Relaxed structures: F-43m CdS(100) on I-42d AgGaS2(101)

4 cells of CdS(100) on 2 of AgGaS2(101), with [010] along [010]; the film is strained by +0.7% and −2.2% in the plane and +1.2% along its normal. The learned potential PET-MAD placed the film on the substrate, for up to three pairs of terminations. DFT then relaxed up to 6 Å on each side of the interface, with the rest of the substrate held and the rest of the film rigid, and the same atoms of each slab alone.

The interface (20 Ag, 32 Cd, 20 Ga and 72 S atoms), relaxed in r2SCAN+rVV10:
144
Lattice="5.7346 0 0 0 11.8003 0 0 0 60.48" pbc="T T F"
S 4.384 3.413 6.608
S 1.516 9.313 6.608
S 1.589 1.16 7.404
S 4.456 7.06 7.404
Ga 5.394 5.062 7.619
Ga 2.527 10.963 7.619
Ga 2.873 2.864 8.174
Ga 0.005 8.764 8.174
S 1.555 4.713 8.734
S 4.422 10.613 8.734
Ag 0.126 0.816 9.443
Ag 2.994 6.716 9.443
S 4.058 2.475 10.113
S 1.191 8.375 10.113
Ag 5.728 4.291 10.707
Ag 2.861 10.191 10.707
S 1.434 0.329 11.561
S 4.301 6.229 11.561
Ga 2.867 2.046 11.998
Ga 0 7.947 11.998
S 1.651 3.87 12.624
S 4.518 9.77 12.624
Ga 2.867 5.693 13.251
Ga 0 11.593 13.251
S 4.301 1.511 13.687
S 1.434 7.411 13.687
Ag 0 3.44 14.504
Ag 2.867 9.34 14.504
S 4.084 5.263 15.13
S 1.216 11.163 15.13
Ag 2.867 1.186 15.757
Ag 0 7.087 15.757
S 1.434 3.115 16.573
S 4.301 9.015 16.573
Ga 2.867 4.833 17.01
Ga 0 10.733 17.01
S 4.518 0.756 17.636
S 1.651 6.657 17.636
Ga 0 2.58 18.263
Ga 2.867 8.48 18.263
S 4.301 4.298 18.699
S 1.434 10.198 18.699
Ag 2.867 0.326 19.516
Ag 0 6.227 19.516
S 1.216 2.15 20.142
S 4.084 8.05 20.142
Ag 2.867 3.973 20.769
Ag 0 9.873 20.769
S 4.301 0.002 21.585
S 1.434 5.902 21.585
Ga 0 1.72 22.022
Ga 2.867 7.62 22.022
S 4.518 3.543 22.648
S 1.651 9.443 22.648
Ga 0 5.367 23.275
Ga 2.867 11.267 23.275
S 1.434 1.184 23.711
S 4.301 7.085 23.711
Ag 2.867 3.113 24.528
Ag 0 9.014 24.528
S 1.216 4.937 25.154
S 4.084 10.837 25.154
Ag 2.929 6.691 25.818
Ag 0.164 0.733 25.884
S 4.383 2.706 26.463
S 1.438 8.656 26.53
Ga 0.056 4.38 27.04
Ga 2.889 10.351 27.039
S 4.557 6.213 27.689
S 1.79 0.387 27.799
Ga 5.704 8.152 28.173
Ga 3.094 2.233 28.282
S 1.598 3.931 28.685
S 4.131 9.653 28.802
Ag 5.519 11.633 29.198
Ag 2.654 6.196 29.262
S 4.628 2.057 29.904
S 0.945 7.719 30.143
Ag 0.833 3.676 31.082
Cd 4.577 7.173 31.542
Ag 1.051 9.72 31.578
Cd 3.925 1.032 32.031
S 5.564 5.249 32.782
S 2.304 2.589 32.933
S 2.835 8.331 32.867
S 5.552 11.256 32.941
Cd 1.323 6.751 34.214
Cd 4.018 3.934 34.28
Cd 1.186 0.969 34.492
Cd 4.169 9.727 34.471
S 5.428 2.467 35.848
S 5.641 8.21 35.82
S 2.672 11.242 35.839
S 2.653 5.362 35.85
Cd 4.096 0.922 37.312
Cd 1.229 3.872 37.312
Cd 4.096 6.822 37.312
Cd 1.229 9.772 37.312
S 2.663 2.397 38.796
S 5.53 5.347 38.796
S 2.663 8.297 38.796
S 5.53 11.247 38.796
Cd 1.229 0.922 40.28
Cd 4.096 3.872 40.28
Cd 1.229 6.822 40.28
Cd 4.096 9.772 40.28
S 5.53 2.397 41.764
S 2.663 5.347 41.764
S 5.53 8.297 41.764
S 2.663 11.247 41.764
Cd 4.096 0.922 43.247
Cd 1.229 3.872 43.247
Cd 4.096 6.822 43.247
Cd 1.229 9.772 43.247
S 2.663 2.397 44.731
S 5.53 5.347 44.731
S 2.663 8.297 44.731
S 5.53 11.247 44.731
Cd 1.229 0.922 46.215
Cd 4.096 3.872 46.215
Cd 1.229 6.822 46.215
Cd 4.096 9.772 46.215
S 5.53 2.397 47.699
S 2.663 5.347 47.699
S 5.53 8.297 47.699
S 2.663 11.247 47.699
Cd 4.096 0.922 49.183
Cd 1.229 3.872 49.183
Cd 4.096 6.822 49.183
Cd 1.229 9.772 49.183
S 2.649 2.401 50.65
S 2.649 8.301 50.65
S 5.548 5.346 50.651
S 5.548 11.247 50.651
Cd 4.094 3.876 52.132
Cd 4.094 9.776 52.132
Cd 1.225 0.93 52.17
Cd 1.225 6.83 52.17
S 5.336 2.229 53.661
S 2.865 5.537 53.654
S 5.336 8.129 53.661
S 2.865 11.437 53.654
Cd 1.234 3.883 53.875
Cd 1.234 9.783 53.875

The strained slab of F-43m CdS(100) alone (32 Cd and 32 S atoms), relaxed in r2SCAN+rVV10:
64
Lattice="5.7346 0 0 0 11.8003 0 0 0 34.56" pbc="T T F"
Cd 4.093 0.918 6.656
Cd 4.094 6.82 6.655
S 2.467 2.575 6.869
S 5.728 5.166 6.862
S 2.466 8.476 6.869
S 5.73 11.068 6.863
Cd 1.229 0.918 8.393
Cd 4.1 3.871 8.356
Cd 1.228 6.819 8.392
Cd 4.099 9.773 8.356
S 5.519 2.396 9.874
S 2.682 5.351 9.873
S 5.518 8.297 9.874
S 2.682 11.252 9.875
Cd 4.099 0.924 11.342
Cd 1.232 3.874 11.342
Cd 4.099 6.825 11.342
Cd 1.232 9.775 11.342
S 2.666 2.399 12.826
S 5.533 5.349 12.826
S 2.666 8.3 12.826
S 5.533 11.25 12.826
Cd 1.232 0.924 14.31
Cd 4.099 3.874 14.31
Cd 1.232 6.825 14.31
Cd 4.099 9.775 14.31
S 5.533 2.399 15.794
S 2.666 5.349 15.794
S 5.533 8.3 15.794
S 2.666 11.25 15.794
Cd 4.099 0.924 17.278
Cd 1.232 3.874 17.278
Cd 4.099 6.825 17.278
Cd 1.232 9.775 17.278
S 2.666 2.399 18.762
S 5.533 5.349 18.762
S 2.666 8.3 18.762
S 5.533 11.25 18.762
Cd 1.232 0.924 20.245
Cd 4.099 3.874 20.245
Cd 1.232 6.825 20.245
Cd 4.099 9.775 20.245
S 5.533 2.399 21.729
S 2.666 5.349 21.729
S 5.533 8.3 21.729
S 2.666 11.25 21.729
Cd 4.099 0.924 23.213
Cd 1.232 3.874 23.213
Cd 4.099 6.825 23.213
Cd 1.232 9.775 23.213
S 2.652 2.403 24.68
S 5.551 5.349 24.681
S 2.652 8.303 24.68
S 5.551 11.249 24.681
Cd 1.228 0.933 26.201
Cd 4.097 3.879 26.163
Cd 1.228 6.833 26.201
Cd 4.097 9.779 26.163
S 5.339 2.232 27.692
S 2.868 5.54 27.684
S 5.339 8.132 27.692
S 2.868 11.44 27.684
Cd 1.237 3.886 27.905
Cd 1.237 9.786 27.905

The interface (20 Ag, 32 Cd, 20 Ga and 72 S atoms), relaxed in r2SCAN+rVV10:
144
Lattice="5.7346 0 0 0 11.8003 0 0 0 64" pbc="T T F"
S 0.87 5.686 7.715
S 3.737 11.586 7.715
Ag 2.686 4.28 8.175
Ag 5.554 10.181 8.175
Ag 5.454 1.109 8.96
Ag 2.586 7.009 8.96
S 4.417 3.369 9.489
S 1.55 9.27 9.489
Ga 0.081 5.209 9.753
Ga 2.948 11.109 9.753
S 1.679 1.091 10.48
S 4.546 6.991 10.48
Ga 2.863 2.936 11.133
Ga 5.731 8.836 11.133
S 1.426 4.65 11.55
S 4.293 10.55 11.55
Ag 0.019 0.664 12.354
Ag 2.886 6.564 12.354
S 4.084 2.476 12.997
S 1.216 8.376 12.997
Ag 0 4.3 13.623
Ag 2.867 10.2 13.623
S 1.434 0.329 14.44
S 4.301 6.229 14.44
Ga 2.867 2.046 14.876
Ga 0 7.947 14.876
S 1.651 3.87 15.503
S 4.518 9.77 15.503
Ga 2.867 5.693 16.129
Ga 0 11.593 16.129
S 4.301 1.511 16.566
S 1.434 7.411 16.566
Ag 0 3.44 17.382
Ag 2.867 9.34 17.382
S 4.084 5.263 18.009
S 1.216 11.163 18.009
Ag 2.867 1.186 18.635
Ag 0 7.087 18.635
S 1.434 3.115 19.452
S 4.301 9.015 19.452
Ga 2.867 4.833 19.888
Ga 0 10.733 19.888
S 4.518 0.756 20.515
S 1.651 6.657 20.515
Ga 0 2.58 21.141
Ga 2.867 8.48 21.141
S 4.301 4.298 21.578
S 1.434 10.198 21.578
Ag 2.867 0.326 22.394
Ag 0 6.227 22.394
S 1.216 2.15 23.021
S 4.084 8.05 23.021
Ag 2.867 3.973 23.647
Ag 0 9.873 23.647
S 4.301 0.002 24.464
S 1.434 5.902 24.464
Ga 0 1.72 24.9
Ga 2.867 7.62 24.9
S 4.518 3.543 25.527
S 1.651 9.443 25.527
Ga 0 5.367 26.153
Ga 2.867 11.267 26.153
S 1.399 1.145 26.611
S 4.277 7.064 26.596
Ag 2.742 3.165 27.299
Ag 5.591 9.091 27.298
S 1.199 4.988 28.044
S 4.054 10.924 28.088
Ag 0.179 0.819 28.816
Ag 3.003 6.658 28.761
S 4.322 2.743 29.243
S 1.435 8.638 29.264
Ga 0.009 4.42 29.917
Ga 2.797 10.346 29.898
S 4.481 6.141 30.701
S 1.673 0.327 30.796
Ga 0.01 8.002 30.898
Ga 3.071 2.191 31.08
S 1.728 4.04 31.458
S 4.255 9.684 31.544
S 4.83 1.95 32.447
Cd 0.017 11.448 32.845
S 0.967 7.931 32.905
Cd 1.322 5.546 33.488
Cd 4.411 8.407 34.015
Cd 4.16 2.727 34.669
S 5.59 10.368 35.199
S 2.42 1.188 35.324
S 2.776 7.093 35.322
S 0.001 4.45 35.378
Cd 1.356 8.799 36.679
Cd 1.371 2.838 36.848
Cd 4.123 11.761 36.755
Cd 4.223 5.826 36.883
S 5.62 1.41 38.279
S 2.753 4.361 38.279
S 5.62 7.311 38.279
S 2.753 10.261 38.279
Cd 4.186 2.885 39.763
Cd 1.319 5.835 39.763
Cd 4.186 8.786 39.763
Cd 1.319 11.736 39.763
S 2.753 1.41 41.246
S 5.62 4.361 41.246
S 2.753 7.311 41.246
S 5.62 10.261 41.246
Cd 1.319 2.885 42.73
Cd 4.186 5.835 42.73
Cd 1.319 8.786 42.73
Cd 4.186 11.736 42.73
S 5.62 1.41 44.214
S 2.753 4.361 44.214
S 5.62 7.311 44.214
S 2.753 10.261 44.214
Cd 4.186 2.885 45.698
Cd 1.319 5.835 45.698
Cd 4.186 8.786 45.698
Cd 1.319 11.736 45.698
S 2.753 1.41 47.182
S 5.62 4.361 47.182
S 2.753 7.311 47.182
S 5.62 10.261 47.182
Cd 1.319 2.885 48.666
Cd 4.186 5.835 48.666
Cd 1.319 8.786 48.666
Cd 4.186 11.736 48.666
S 5.62 1.41 50.149
S 2.753 4.361 50.149
S 5.62 7.311 50.149
S 2.753 10.261 50.149
Cd 4.189 2.866 51.621
Cd 1.304 5.852 51.63
Cd 4.189 8.766 51.621
Cd 1.304 11.752 51.63
S 2.772 1.394 53.127
S 5.627 4.34 53.101
S 2.772 7.294 53.127
S 5.627 10.24 53.101
Cd 1.666 3.176 54.539
Cd 3.891 5.478 54.547
Cd 1.666 9.076 54.539
Cd 3.891 11.378 54.547
S 2.649 4.447 56.297
S 2.649 10.347 56.297

The strained slab of F-43m CdS(100) alone (32 Cd and 32 S atoms), relaxed in r2SCAN+rVV10:
64
Lattice="5.7346 0 0 0 11.8003 0 0 0 38.4" pbc="T T F"
S 5.456 1.276 7.123
S 5.466 7.193 7.122
Cd 1.026 0.304 8.861
Cd 4.535 2.606 8.872
Cd 1.019 6.205 8.86
Cd 4.529 8.507 8.871
S 2.751 1.438 10.308
S 5.632 4.381 10.282
S 2.749 7.335 10.308
S 5.635 10.28 10.284
Cd 1.304 2.9 11.79
Cd 4.153 5.816 11.777
Cd 1.306 8.8 11.789
Cd 4.155 11.715 11.774
S 5.603 1.406 13.26
S 2.736 4.356 13.26
S 5.603 7.306 13.26
S 2.736 10.257 13.26
Cd 4.169 2.881 14.743
Cd 1.302 5.831 14.743
Cd 4.169 8.781 14.743
Cd 1.302 11.732 14.743
S 2.736 1.406 16.227
S 5.603 4.356 16.227
S 2.736 7.306 16.227
S 5.603 10.257 16.227
Cd 1.302 2.881 17.711
Cd 4.169 5.831 17.711
Cd 1.302 8.781 17.711
Cd 4.169 11.732 17.711
S 5.603 1.406 19.195
S 2.736 4.356 19.195
S 5.603 7.306 19.195
S 2.736 10.257 19.195
Cd 4.169 2.881 20.679
Cd 1.302 5.831 20.679
Cd 4.169 8.781 20.679
Cd 1.302 11.732 20.679
S 2.736 1.406 22.163
S 5.603 4.356 22.163
S 2.736 7.306 22.163
S 5.603 10.257 22.163
Cd 1.302 2.881 23.647
Cd 4.169 5.831 23.647
Cd 1.302 8.781 23.647
Cd 4.169 11.732 23.647
S 5.603 1.406 25.13
S 2.736 4.356 25.13
S 5.603 7.306 25.13
S 2.736 10.257 25.13
Cd 4.173 2.861 26.602
Cd 1.287 5.848 26.611
Cd 4.173 8.762 26.602
Cd 1.287 11.748 26.611
S 2.755 1.39 28.108
S 5.61 4.335 28.082
S 2.755 7.29 28.108
S 5.61 10.236 28.082
Cd 1.649 3.172 29.52
Cd 3.874 5.474 29.528
Cd 1.649 9.072 29.52
Cd 3.874 11.374 29.528
S 2.632 4.443 31.278
S 2.632 10.343 31.278

The interface (20 Ag, 32 Cd, 20 Ga and 72 S atoms), relaxed in r2SCAN+rVV10:
144
Lattice="5.7346 0 0 0 11.8003 0 0 0 64" pbc="T T F"
S 4.384 3.413 7.661
S 1.516 9.313 7.661
S 1.589 1.16 8.457
S 4.456 7.06 8.457
Ga 5.394 5.062 8.672
Ga 2.527 10.963 8.672
Ga 2.873 2.864 9.227
Ga 0.005 8.764 9.227
S 1.555 4.713 9.787
S 4.422 10.613 9.787
Ag 0.126 0.816 10.496
Ag 2.994 6.716 10.496
S 4.058 2.475 11.166
S 1.191 8.375 11.166
Ag 5.728 4.291 11.76
Ag 2.861 10.191 11.76
S 1.434 0.329 12.614
S 4.301 6.229 12.614
Ga 2.867 2.046 13.051
Ga 0 7.947 13.051
S 1.651 3.87 13.677
S 4.518 9.77 13.677
Ga 2.867 5.693 14.304
Ga 0 11.593 14.304
S 4.301 1.511 14.74
S 1.434 7.411 14.74
Ag 0 3.44 15.557
Ag 2.867 9.34 15.557
S 4.084 5.263 16.183
S 1.216 11.163 16.183
Ag 2.867 1.186 16.809
Ag 0 7.087 16.809
S 1.434 3.115 17.626
S 4.301 9.015 17.626
Ga 2.867 4.833 18.062
Ga 0 10.733 18.062
S 4.518 0.756 18.689
S 1.651 6.657 18.689
Ga 0 2.58 19.316
Ga 2.867 8.48 19.316
S 4.301 4.298 19.752
S 1.434 10.198 19.752
Ag 2.867 0.326 20.569
Ag 0 6.227 20.569
S 1.216 2.15 21.195
S 4.084 8.05 21.195
Ag 2.867 3.973 21.821
Ag 0 9.873 21.821
S 4.301 0.002 22.638
S 1.434 5.902 22.638
Ga 0 1.72 23.074
Ga 2.867 7.62 23.074
S 4.518 3.543 23.701
S 1.651 9.443 23.701
Ga 0 5.367 24.327
Ga 2.867 11.267 24.327
S 1.434 1.184 24.764
S 4.301 7.085 24.764
Ag 2.867 3.113 25.58
Ag 0 9.014 25.58
S 1.216 4.937 26.207
S 4.084 10.837 26.207
Ag 0.131 0.75 26.885
Ag 2.954 6.698 26.881
S 4.347 2.667 27.598
S 1.45 8.612 27.683
Ga 5.699 4.429 28.026
Ga 2.885 10.357 28.091
S 1.702 0.365 28.812
S 4.498 6.223 28.84
Ga 2.966 2.193 29.342
Ga 0.052 8.047 29.409
S 1.553 3.972 29.557
S 4.396 9.851 29.748
Ag 2.696 6.095 30.641
Ag 5.653 0.078 30.739
S 4.081 1.913 31.345
Ag 2.667 9.074 31.275
S 0.767 7.56 31.523
Ag 0.198 3.407 31.616
S 1.623 11.129 32.428
S 2.121 4.371 32.865
Cd 2.675 1.327 33.459
Cd 2.271 6.677 33.72
Cd 0.195 10.216 34.123
Cd 0.075 4.075 34.314
S 4.096 11.428 35.243
S 4.17 5.551 35.372
S 1.378 8.334 35.357
S 1.408 2.282 35.494
Cd 2.844 3.905 36.819
Cd 2.882 9.844 36.808
Cd 5.586 0.852 36.863
Cd 5.697 6.874 36.879
S 4.255 2.429 38.324
S 1.388 5.379 38.324
S 4.255 8.329 38.324
S 1.388 11.28 38.324
Cd 2.822 0.954 39.807
Cd 5.689 3.904 39.807
Cd 2.822 6.854 39.807
Cd 5.689 9.805 39.807
S 1.388 2.429 41.291
S 4.255 5.379 41.291
S 1.388 8.329 41.291
S 4.255 11.28 41.291
Cd 5.689 0.954 42.775
Cd 2.822 3.904 42.775
Cd 5.689 6.854 42.775
Cd 2.822 9.805 42.775
S 4.255 2.429 44.259
S 1.388 5.379 44.259
S 4.255 8.329 44.259
S 1.388 11.28 44.259
Cd 2.822 0.954 45.743
Cd 5.689 3.904 45.743
Cd 2.822 6.854 45.743
Cd 5.689 9.805 45.743
S 1.388 2.429 47.227
S 4.255 5.379 47.227
S 1.388 8.329 47.227
S 4.255 11.28 47.227
Cd 5.689 0.954 48.71
Cd 2.822 3.904 48.71
Cd 5.689 6.854 48.71
Cd 2.822 9.805 48.71
S 4.255 2.429 50.194
S 1.388 5.379 50.194
S 4.255 8.329 50.194
S 1.388 11.28 50.194
Cd 2.806 0.938 51.675
Cd 5.692 3.924 51.666
Cd 2.806 6.838 51.675
Cd 5.692 9.824 51.666
S 1.395 2.45 53.146
S 1.395 8.35 53.146
S 4.274 5.396 53.172
S 4.274 11.296 53.172
Cd 5.394 1.312 54.592
Cd 3.169 3.614 54.584
Cd 5.394 7.212 54.592
Cd 3.169 9.514 54.584
S 4.152 2.343 56.342
S 4.152 8.243 56.342
